Relaxed structures from a DFT study of Ta on Al's site paired with one Al vacancy in Al3Ta (I4/mmm)

They can include metastable forms and reference structures, such as a clean host or a free molecule. Learned potentials proposed many of the starting structures, and made any amorphous part.

A periodic cell (Al79Ta28), relaxed in r2SCAN:
107
Lattice="-11.5058 0 0 0 11.5058 0 5.7529 -5.7529 -12.7565" pbc="T T T"
Ta -5.75 -5.747 -12.743
Al -3.835 -3.835 -12.744
Al -0.002 -3.835 -12.749
Ta -5.75 -1.924 -12.742
Ta -1.92 -1.922 -12.74
Ta -1.921 5.757 -12.74
Al 3.833 1.918 -10.653
Al -5.751 -3.836 -10.614
Al -1.92 -3.835 -10.609
Al 1.917 -3.836 -10.622
Al -3.834 -1.919 -10.616
Al -0.001 -1.916 -10.624
Al 3.833 -1.917 -10.629
Al -5.754 -0.002 -10.638
Al -1.919 -0.001 -10.633
Al 1.919 0.001 -10.646
Al -3.836 1.918 -10.64
Al 0.002 1.918 -10.648
Al -5.754 3.837 -10.638
Al -1.92 3.836 -10.633
Al 1.92 3.834 -10.646
Al -3.834 5.753 -10.616
Al -0.001 5.751 -10.624
Al 3.833 5.751 -10.629
Al -5.756 -1.917 -8.489
Al -1.912 -1.916 -8.461
Al 1.913 -1.92 -8.472
Ta -3.837 -0.001 -8.504
Ta 0.003 0.006 -8.52
Ta 3.832 0.004 -8.522
Al -5.755 1.917 -8.513
Al -1.917 1.917 -8.504
Al 1.918 1.918 -8.519
Ta -3.837 3.837 -8.503
Ta 0.003 3.829 -8.52
Ta 3.833 3.831 -8.522
Al -5.756 5.752 -8.488
Al -1.912 5.751 -8.462
Al 1.913 5.755 -8.471
Ta -7.669 7.67 -8.496
Ta -3.834 7.67 -8.464
Ta -0.007 7.67 -8.477
Al -7.689 -1.914 -6.374
Al -5.766 0.01 -6.382
Al -1.905 0.016 -6.378
Al 1.917 0.007 -6.384
Al -7.678 1.917 -6.391
Al -3.839 1.917 -6.378
Al 0.01 1.917 -6.389
Al -5.766 3.825 -6.382
Al -1.905 3.819 -6.378
Al 1.917 3.828 -6.384
Al -7.689 5.749 -6.374
Al -3.83 -1.89 -6.345
Al 0.014 -1.918 -6.328
Al -3.83 5.725 -6.345
Al 0.013 5.753 -6.328
Al -5.778 7.67 -6.345
Al -1.846 7.67 -6.29
Al 1.874 7.671 -6.309
Ta -9.569 -1.881 -4.253
Ta -5.797 -1.874 -4.253
Ta -1.901 -1.835 -4.253
Al -7.692 0.016 -4.253
Al -3.838 0.018 -4.252
Al 0.02 -0.003 -4.252
Ta -5.76 1.918 -4.253
Ta -1.906 1.917 -4.253
Ta 1.912 1.917 -4.253
Al -7.692 3.819 -4.252
Al -3.838 3.817 -4.253
Al 0.02 3.839 -4.253
Ta -9.569 5.716 -4.253
Ta -5.797 5.709 -4.253
Ta -1.9 5.67 -4.253
Al -7.721 7.67 -4.254
Ta -3.797 7.67 -4.253
Al -3.83 5.726 -2.161
Al 0.013 5.753 -2.178
Al -9.631 7.67 -2.197
Al -5.778 7.67 -2.161
Al -1.847 7.67 -2.216
Al -3.83 9.615 -2.161
Al 0.014 9.587 -2.178
Al -9.589 0.007 -2.122
Al -5.766 0.01 -2.123
Al -1.906 0.016 -2.128
Al -7.678 1.918 -2.115
Al -3.839 1.918 -2.127
Al 0.01 1.918 -2.117
Al -9.59 3.828 -2.122
Al -5.766 3.825 -2.123
Al -1.906 3.819 -2.128
Al -7.689 5.749 -2.132
Al -7.689 9.591 -2.132
Ta -3.838 -0.002 -0.002
Al -1.917 1.917 -0.002
Ta -3.838 3.837 -0.002
Al -9.593 5.755 -0.034
Al -5.756 5.752 -0.018
Al -1.912 5.751 -0.044
Ta -7.669 7.67 -0.009
Ta -3.834 7.67 -0.041
Ta -0.007 7.67 -0.029
Al -9.593 9.586 -0.035
Al -5.756 9.589 -0.017
Al -1.912 9.59 -0.046

A periodic cell (Al79Ta28), relaxed in r2SCAN:
107
Lattice="-11.5058 0 0 0 11.5058 0 5.7529 -5.7529 -12.7565" pbc="T T T"
Al -0.003 -3.868 -12.755
Al -3.804 3.836 -12.755
Ta -1.951 -5.721 -12.743
Al -3.834 -3.838 -12.738
Ta -5.75 -1.923 -12.742
Ta -1.916 -1.923 -12.742
Ta -5.749 5.749 -12.742
Al 1.911 0.005 -10.652
Al 0.002 1.947 -10.707
Al 3.829 1.922 -10.652
Al -1.887 3.834 -10.694
Al 1.887 3.832 -10.708
Al 0 5.721 -10.694
Al -5.752 -3.837 -10.616
Al -1.916 -3.84 -10.624
Al 1.911 -3.84 -10.637
Al -3.835 -1.92 -10.616
Al -0.002 -1.918 -10.633
Al 3.833 -1.917 -10.63
Al -5.755 0.001 -10.63
Al -1.913 0.002 -10.637
Al -3.832 1.922 -10.637
Al -5.754 3.835 -10.633
Al -3.832 5.749 -10.624
Al 3.831 5.746 -10.637
Al 1.913 1.921 -8.556
Al -5.758 -1.915 -8.489
Al -1.916 -1.916 -8.498
Al 1.916 -1.917 -8.509
Ta -3.837 -0.004 -8.495
Ta 0.003 0.003 -8.519
Ta 3.83 0.004 -8.516
Al -5.755 1.917 -8.51
Al -1.914 1.921 -8.538
Ta -3.837 3.838 -8.498
Ta 0.003 3.831 -8.536
Ta 3.831 3.831 -8.518
Al -5.757 5.749 -8.498
Al -1.913 5.746 -8.528
Al 1.913 5.747 -8.538
Ta -7.668 7.67 -8.495
Ta -3.838 7.671 -8.464
Ta -0.004 7.671 -8.498
Al -7.685 -1.905 -6.374
Al 0.011 -1.907 -6.38
Al -5.768 0.013 -6.374
Al -1.908 0.013 -6.381
Al 1.917 0.009 -6.39
Al -7.682 1.916 -6.39
Al -3.835 1.914 -6.376
Al 0.007 1.917 -6.398
Al -5.766 3.822 -6.38
Al -1.907 3.822 -6.388
Al 1.917 3.827 -6.398
Al -7.686 5.741 -6.381
Al -3.836 5.728 -6.351
Al 0.011 5.741 -6.388
Al -1.894 7.669 -6.351
Al 1.919 7.668 -6.376
Al -3.838 -1.89 -6.345
Al -5.782 7.671 -6.345
Ta -1.865 -1.867 -4.252
Ta 1.916 -1.916 -4.253
Ta -5.757 1.917 -4.253
Ta -1.915 1.917 -4.256
Ta 1.915 1.918 -4.256
Al -3.836 3.828 -4.25
Al 0.02 3.814 -4.259
Ta -5.805 5.699 -4.251
Ta -1.867 5.7 -4.253
Ta 1.917 5.749 -4.256
Ta -5.81 -1.863 -4.237
Al -7.691 0.018 -4.221
Al -3.84 -0.001 -4.218
Al 0.02 0.019 -4.249
Al -7.692 3.813 -4.249
Al -7.671 7.673 -4.219
Ta -3.84 7.674 -4.224
Al 0.006 7.67 -4.249
Al -9.586 0.003 -2.109
Al -5.768 -0.016 -2.063
Al -1.909 0.008 -2.118
Al -7.675 1.914 -2.109
Al -3.841 1.913 -2.123
Al 0.008 1.915 -2.116
Al -9.587 3.826 -2.116
Al -5.768 3.82 -2.121
Al -1.906 3.82 -2.124
Al -7.68 5.743 -2.118
Al -3.839 5.721 -2.145
Al 0.014 5.739 -2.124
Al -9.585 7.674 -2.123
Al -5.784 7.7 -2.091
Al -1.888 7.673 -2.145
Al -7.656 9.601 -2.063
Al -3.868 9.617 -2.091
Al 0.013 9.601 -2.121
Ta -3.81 0.022 -0.007
Al -1.919 1.914 0.001
Ta -3.844 3.836 -0.007
Al -9.587 5.753 0.001
Al -5.757 5.779 -0.01
Al -1.919 5.752 -0.014
Ta -7.694 7.643 -0.007
Ta -3.812 7.645 -0.047
Ta -0.003 7.677 -0.007
Al -1.945 9.59 -0.012

A periodic cell (Al79Ta28), relaxed in r2SCAN:
107
Lattice="-11.5058 0 0 0 11.5058 0 5.7529 -5.7529 -12.7565" pbc="T T T"
Al -3.835 -3.835 -12.753
Al -5.756 -3.835 -10.62
Al -1.926 -3.835 -10.642
Al 1.918 -3.835 -10.62
Al -3.825 -1.901 -10.635
Al -0.015 -1.907 -10.632
Al 3.832 -1.917 -10.629
Al -5.762 -0.001 -10.637
Al -1.915 0.004 -10.639
Al 1.918 -0.005 -10.639
Al -3.84 1.918 -10.64
Al 0.003 1.918 -10.645
Al 3.829 1.918 -10.642
Al -5.762 3.837 -10.637
Al -1.915 3.831 -10.639
Al 1.918 3.84 -10.639
Al -3.825 5.736 -10.635
Al -0.015 5.742 -10.632
Al 3.832 5.752 -10.629
Al -5.763 -1.908 -8.48
Al 1.914 -1.919 -8.484
Ta -3.848 0.014 -8.52
Ta 0.005 0.003 -8.517
Ta 3.826 0.001 -8.509
Al -5.764 1.918 -8.517
Al -1.917 1.918 -8.525
Al 1.915 1.918 -8.519
Ta -3.848 3.821 -8.52
Ta 0.005 3.832 -8.517
Ta 3.826 3.835 -8.509
Al -5.763 5.743 -8.48
Al 1.914 5.754 -8.484
Ta -7.669 7.671 -8.495
Ta -3.842 7.671 -8.483
Ta -0.032 7.671 -8.457
Al -1.933 -1.91 -8.442
Al -1.933 5.745 -8.442
Al -7.658 -1.923 -6.365
Al -3.882 -1.852 -6.35
Al 0.009 -1.906 -6.364
Al -5.771 0.019 -6.376
Al -1.914 0.019 -6.397
Al 1.924 -0.003 -6.377
Al -7.683 1.918 -6.38
Al -3.845 1.918 -6.386
Al 0.012 1.918 -6.391
Al -5.771 3.816 -6.376
Al -1.914 3.816 -6.397
Al 1.924 3.839 -6.377
Al -3.882 5.687 -6.35
Al 0.009 5.741 -6.364
Al -7.658 5.758 -6.365
Al -5.691 7.67 -6.291
Ta -2.02 7.67 -6.288
Al 1.935 7.671 -6.348
Ta -1.891 -1.904 -4.283
Al 0.005 0.003 -4.263
Ta -5.75 1.918 -4.254
Ta -1.925 1.918 -4.263
Ta 1.918 1.918 -4.253
Al 0.005 3.832 -4.263
Ta -1.891 5.739 -4.283
Al -0.01 7.671 -4.267
Ta -5.773 -1.88 -4.247
Al -7.667 0.001 -4.243
Al -3.845 -0.011 -4.247
Al -7.667 3.835 -4.243
Al -3.845 3.846 -4.247
Ta -5.773 5.716 -4.247
Ta -9.575 5.753 -4.241
Al -7.625 7.671 -4.243
Ta -9.575 9.588 -4.241
Al -3.841 5.78 -2.176
Al -5.722 7.67 -2.185
Al -1.939 7.67 -2.162
Al -3.841 9.561 -2.176
Al -9.59 0.002 -2.126
Al -5.749 0.002 -2.132
Al -1.917 0.004 -2.133
Al -7.67 1.918 -2.125
Al -3.838 1.918 -2.127
Al 0.002 1.918 -2.131
Al -9.589 3.833 -2.126
Al -5.749 3.834 -2.131
Al -1.917 3.831 -2.133
Al -7.662 5.754 -2.132
Al 0.015 5.773 -2.125
Al -9.573 7.67 -2.126
Al -7.662 9.587 -2.132
Al 0.015 9.568 -2.125
Ta -7.67 0.001 0.001
Ta -3.833 0.004 0.001
Ta -0.002 0 -0.001
Al -5.754 1.918 -0.001
Al -1.918 1.918 -0.003
Ta -7.67 3.835 0.001
Ta -3.833 3.831 0.001
Ta -0.002 3.835 -0.001
Al -9.584 5.755 -0.009
Al -5.748 5.756 -0.035
Al -1.921 5.757 -0.035
Ta -11.503 7.671 0.001
Ta -7.665 7.671 -0.005
Ta -3.833 7.671 -0.02
Al -9.584 9.586 -0.009
Al -5.748 9.585 -0.035
Al -1.921 9.584 -0.035

A periodic cell (Al79Ta28), relaxed in r2SCAN:
107
Lattice="-11.5058 0 0 0 11.5058 0 5.7529 -5.7529 -12.7565" pbc="T T T"
Ta -1.922 -5.753 -12.754
Al -0.005 -3.835 -12.755
Al 3.836 -3.835 -12.754
Ta -1.922 -1.918 -12.753
Al -3.831 -3.835 -12.736
Ta -5.746 -1.922 -12.741
Ta -5.746 5.758 -12.741
Al -5.747 -3.835 -10.611
Al -1.919 -3.835 -10.61
Al 1.915 -3.835 -10.631
Al -3.83 -1.926 -10.612
Al -0.004 -1.921 -10.63
Al 3.837 -1.918 -10.627
Al -5.75 -0.003 -10.626
Al -1.917 -0.009 -10.628
Al 1.916 0.001 -10.641
Al -3.828 1.918 -10.63
Al -0.003 1.918 -10.644
Al 3.835 1.918 -10.638
Al -5.75 3.838 -10.626
Al -1.917 3.844 -10.628
Al 1.916 3.834 -10.641
Al -3.83 5.761 -10.612
Al -0.004 5.757 -10.63
Al 3.837 5.754 -10.627
Ta 0.036 -3.835 -8.547
Al -5.75 -1.917 -8.478
Al 1.918 -1.912 -8.496
Ta -3.825 -0.009 -8.499
Ta -0.001 0.003 -8.524
Ta 3.834 0.003 -8.515
Al -5.747 1.918 -8.49
Al -1.915 1.918 -8.503
Al 1.914 1.918 -8.509
Ta -3.825 3.845 -8.499
Ta -0.001 3.833 -8.524
Ta 3.834 3.833 -8.515
Al 1.918 5.748 -8.496
Al -5.75 5.753 -8.478
Ta -7.67 7.671 -8.493
Ta -3.855 7.671 -8.495
Al -1.906 -1.969 -8.436
Al -1.906 5.804 -8.435
Al -3.74 -1.957 -6.351
Al -0.081 -1.985 -6.387
Al -7.685 -1.917 -6.376
Al -5.745 -0.014 -6.38
Al -1.902 0.008 -6.38
Al 1.887 -0.024 -6.388
Al -7.683 1.918 -6.389
Al -3.834 1.918 -6.38
Al 0.009 1.918 -6.393
Al -5.745 3.85 -6.38
Al -1.902 3.828 -6.38
Al 1.887 3.86 -6.388
Al -7.685 5.753 -6.376
Al -3.74 5.793 -6.351
Al -0.081 5.821 -6.387
Al 1.886 7.671 -6.382
Al -5.747 7.671 -6.346
Al -0.116 7.671 -4.372
Ta -5.799 -1.882 -4.253
Al -7.696 0.007 -4.267
Al -3.845 0.012 -4.264
Al 0.021 0.025 -4.256
Ta -5.763 1.918 -4.256
Ta -1.917 1.918 -4.254
Ta 1.92 1.918 -4.255
Al -7.696 3.829 -4.267
Al -3.845 3.823 -4.264
Al 0.021 3.811 -4.256
Ta -5.799 5.717 -4.253
Ta 1.896 5.764 -4.251
Al -7.689 7.671 -4.259
Ta -3.768 7.671 -4.282
Ta 1.896 9.577 -4.251
Ta -1.88 -1.808 -4.212
Ta -1.88 5.644 -4.212
Al -3.827 5.725 -2.155
Al -5.764 7.671 -2.166
Al -1.886 7.671 -2.154
Al -3.827 9.616 -2.155
Al -9.588 0.004 -2.12
Al -5.768 0.008 -2.13
Al -1.91 0.017 -2.119
Al -7.679 1.918 -2.123
Al -3.841 1.918 -2.128
Al 0.011 1.918 -2.115
Al -9.588 3.831 -2.12
Al -5.768 3.828 -2.13
Al -1.91 3.818 -2.119
Al 0.006 5.742 -2.13
Al -7.685 5.754 -2.131
Al -9.61 7.671 -2.14
Al -7.685 9.588 -2.131
Al 0.006 9.599 -2.13
Ta -3.837 -0.002 -0.004
Ta -3.837 3.837 -0.004
Al -1.914 5.749 -0.015
Al -9.588 5.754 -0.005
Al -5.755 5.752 -0.014
Ta -7.668 7.671 -0.008
Ta -3.833 7.671 -0.029
Ta -0.004 7.671 0
Al -9.588 9.587 -0.005
Al -5.755 9.589 -0.014
Al -1.914 9.592 -0.015

A periodic cell (Al79Ta28), relaxed in r2SCAN:
107
Lattice="-11.5058 0 0 0 11.5058 0 5.7529 -5.7529 -12.7565" pbc="T T T"
Ta -1.917 -5.752 -12.755
Al -3.836 -3.834 -12.753
Al 0.002 -3.834 -12.752
Ta -1.917 -1.917 -12.755
Ta -5.754 1.919 -12.745
Ta -1.916 1.919 -12.744
Al -1.919 -3.834 -10.655
Al -5.761 -3.834 -10.626
Al 1.916 -3.835 -10.624
Al -3.827 -1.903 -10.634
Al -0.009 -1.905 -10.638
Al 3.832 -1.921 -10.629
Al -5.761 -0.002 -10.627
Al -1.915 0.006 -10.632
Al 1.923 -0.009 -10.63
Al -3.839 1.919 -10.627
Al 0.01 1.919 -10.632
Al 3.829 1.919 -10.631
Al -5.761 3.839 -10.627
Al -1.915 3.831 -10.632
Al 1.923 3.846 -10.63
Al -3.827 5.74 -10.634
Al -0.009 5.742 -10.638
Al 3.832 5.758 -10.629
Ta -7.64 -3.834 -8.546
Ta -0.043 -3.834 -8.518
Al 1.929 -1.962 -8.453
Al -5.764 -1.907 -8.482
Al -1.916 -1.906 -8.477
Ta -3.845 0.008 -8.512
Ta 0.021 0.002 -8.519
Ta 3.827 -0.002 -8.509
Al -5.763 1.919 -8.501
Al -1.91 1.919 -8.51
Al 1.922 1.919 -8.515
Ta -3.845 3.829 -8.512
Ta 0.021 3.835 -8.519
Ta 3.827 3.84 -8.509
Al -5.764 5.745 -8.482
Al -1.916 5.743 -8.476
Al 1.929 5.8 -8.451
Ta -3.831 7.672 -8.47
Al -7.787 -2.014 -6.369
Al 0.143 -1.973 -6.373
Al -3.872 -1.896 -6.375
Al -5.798 -0.025 -6.378
Al -1.89 -0.021 -6.407
Al 1.929 -0.006 -6.376
Al -7.675 1.919 -6.383
Al -3.845 1.919 -6.39
Al 0.012 1.919 -6.393
Al 1.929 3.843 -6.376
Al -5.798 3.862 -6.378
Al -1.889 3.858 -6.407
Al -3.872 5.734 -6.375
Al 0.143 5.81 -6.373
Al -7.787 5.851 -6.369
Al -5.798 7.672 -6.359
Ta -1.877 7.672 -6.375
Al 0.103 7.672 -4.37
Al -3.846 -0.003 -4.278
Al 0.003 0.01 -4.271
Ta -5.751 1.919 -4.257
Ta -1.922 1.919 -4.269
Ta 1.917 1.919 -4.255
Al -3.845 3.84 -4.278
Al 0.003 3.827 -4.271
Ta -1.909 5.777 -4.279
Al -7.75 7.672 -4.305
Al -3.852 7.672 -4.285
Ta -1.909 9.567 -4.279
Ta -9.579 -1.854 -4.181
Al -7.667 0.008 -4.249
Al -7.667 3.829 -4.249
Ta -9.579 5.692 -4.181
Ta -5.773 5.756 -4.238
Ta -5.773 9.587 -4.238
Al -9.591 0.007 -2.118
Al -5.752 0.002 -2.128
Al -1.918 0.001 -2.135
Al -7.669 1.919 -2.123
Al -3.838 1.919 -2.137
Al -0.001 1.919 -2.129
Al -9.591 3.831 -2.118
Al -5.752 3.835 -2.128
Al -1.918 3.837 -2.135
Al -7.678 5.753 -2.122
Al -3.854 5.775 -2.124
Al 0.021 5.77 -2.121
Al -9.581 7.672 -2.124
Al -5.775 7.672 -2.128
Al -1.908 7.672 -2.106
Al -7.677 9.59 -2.122
Al -3.854 9.568 -2.124
Al 0.021 9.573 -2.121
Ta -3.834 -0.001 -0.013
Ta -0.004 0.002 0
Al -1.921 1.919 0.001
Ta -3.833 3.838 -0.013
Ta -0.004 3.835 0
Al -9.587 5.757 -0.002
Al -5.754 5.756 -0.002
Al -1.919 5.756 -0.003
Ta -3.837 7.672 0.001
Al -9.587 9.586 -0.002
Al -5.754 9.587 -0.002
Al -1.919 9.587 -0.002

A periodic cell (Al79Ta28), relaxed in r2SCAN:
107
Lattice="-11.5058 0 0 0 11.5058 0 5.7529 -5.7529 -12.7565" pbc="T T T"
Al 3.834 -0.001 -12.753
Ta -5.752 1.914 -12.755
Al 3.833 3.835 -12.753
Ta 1.916 1.914 -12.739
Al 0 3.834 -12.748
Ta 1.916 5.758 -12.739
Al -1.925 -3.846 -10.67
Al -3.837 -1.909 -10.653
Al -5.752 -3.843 -10.639
Al 1.92 -3.829 -10.623
Al -0.008 -1.907 -10.64
Al 3.844 -1.918 -10.625
Al -5.75 -0.002 -10.632
Al -1.923 0.01 -10.649
Al 1.922 -0.007 -10.625
Al -3.839 1.913 -10.637
Al 0.003 1.915 -10.626
Al 3.832 1.915 -10.624
Al -5.761 3.833 -10.63
Al -1.917 3.829 -10.628
Al 1.917 3.84 -10.618
Al -3.823 5.728 -10.647
Al -0.014 5.748 -10.621
Al 3.83 5.754 -10.621
Al -1.97 -1.905 -8.581
Ta -3.843 0.03 -8.56
Ta -3.84 7.608 -8.575
Ta -7.653 -3.827 -8.501
Ta -0.047 -3.805 -8.457
Al -5.705 -1.919 -8.463
Al 1.924 -1.916 -8.493
Ta -7.664 -0.012 -8.508
Ta 0.007 -0.001 -8.523
Al -5.761 1.912 -8.5
Al -1.917 1.907 -8.506
Al 1.917 1.912 -8.493
Ta -3.845 3.819 -8.513
Ta -0.004 3.839 -8.502
Ta 3.828 3.835 -8.499
Al -5.769 5.732 -8.486
Al 1.912 5.767 -8.466
Al -1.931 5.755 -8.428
Al -7.628 -1.92 -6.371
Al 0.027 -1.89 -6.372
Al -2.031 -0.167 -6.408
Al -5.661 -0.092 -6.379
Al 1.935 0 -6.381
Al -7.641 1.888 -6.379
Al -3.833 1.875 -6.388
Al -0.029 1.875 -6.388
Al -5.753 3.818 -6.377
Al -1.927 3.806 -6.395
Al 1.911 3.842 -6.379
Al -3.863 5.726 -6.387
Al -7.628 5.782 -6.37
Al -0.053 5.806 -6.379
Al 1.947 7.68 -6.364
Al -5.586 7.784 -6.351
Ta -2.168 7.92 -6.379
Al -7.665 0.007 -4.259
Al -3.833 -0.049 -4.296
Al 0.021 0.016 -4.272
Ta -5.741 1.911 -4.251
Ta -1.926 1.9 -4.258
Ta 1.918 1.925 -4.26
Al -7.665 3.836 -4.266
Al -3.837 3.829 -4.265
Al -0.014 3.841 -4.292
Ta -1.948 5.8 -4.302
Ta 1.914 5.757 -4.256
Al -7.66 7.67 -4.252
Al -0.002 7.683 -4.33
Ta -9.572 -1.909 -4.245
Ta -5.752 5.746 -4.235
Al -3.849 7.723 -4.179
Ta -5.783 9.595 -4.198
Ta -1.855 9.593 -4.184
Al -9.586 0.008 -2.128
Al -5.751 -0.003 -2.126
Al -1.91 -0.001 -2.119
Al -7.668 1.921 -2.134
Al -3.835 1.909 -2.134
Al -0.001 1.923 -2.138
Al -9.593 3.836 -2.141
Al -5.746 3.831 -2.133
Al -1.924 3.833 -2.136
Al -7.668 5.75 -2.132
Al -3.846 5.761 -2.118
Al 0.005 5.767 -2.137
Al -9.582 7.669 -2.131
Al -5.763 7.676 -2.109
Al -1.907 7.678 -2.088
Al -7.666 9.592 -2.121
Al -3.844 9.59 -2.105
Al 0.024 9.576 -2.111
Ta -7.667 -0.001 -0.003
Ta 0 0 -0.001
Al -9.588 1.919 -0.006
Al -5.752 1.919 -0.006
Al -1.918 1.918 -0.001
Ta -7.667 3.837 -0.019
Ta -3.833 3.832 -0.001
Ta -0.006 3.836 -0.019
Al -9.587 5.753 -0.01
Al -5.752 5.752 -0.001
Ta -7.669 7.669 -0.001
Al -9.585 9.585 -0.001
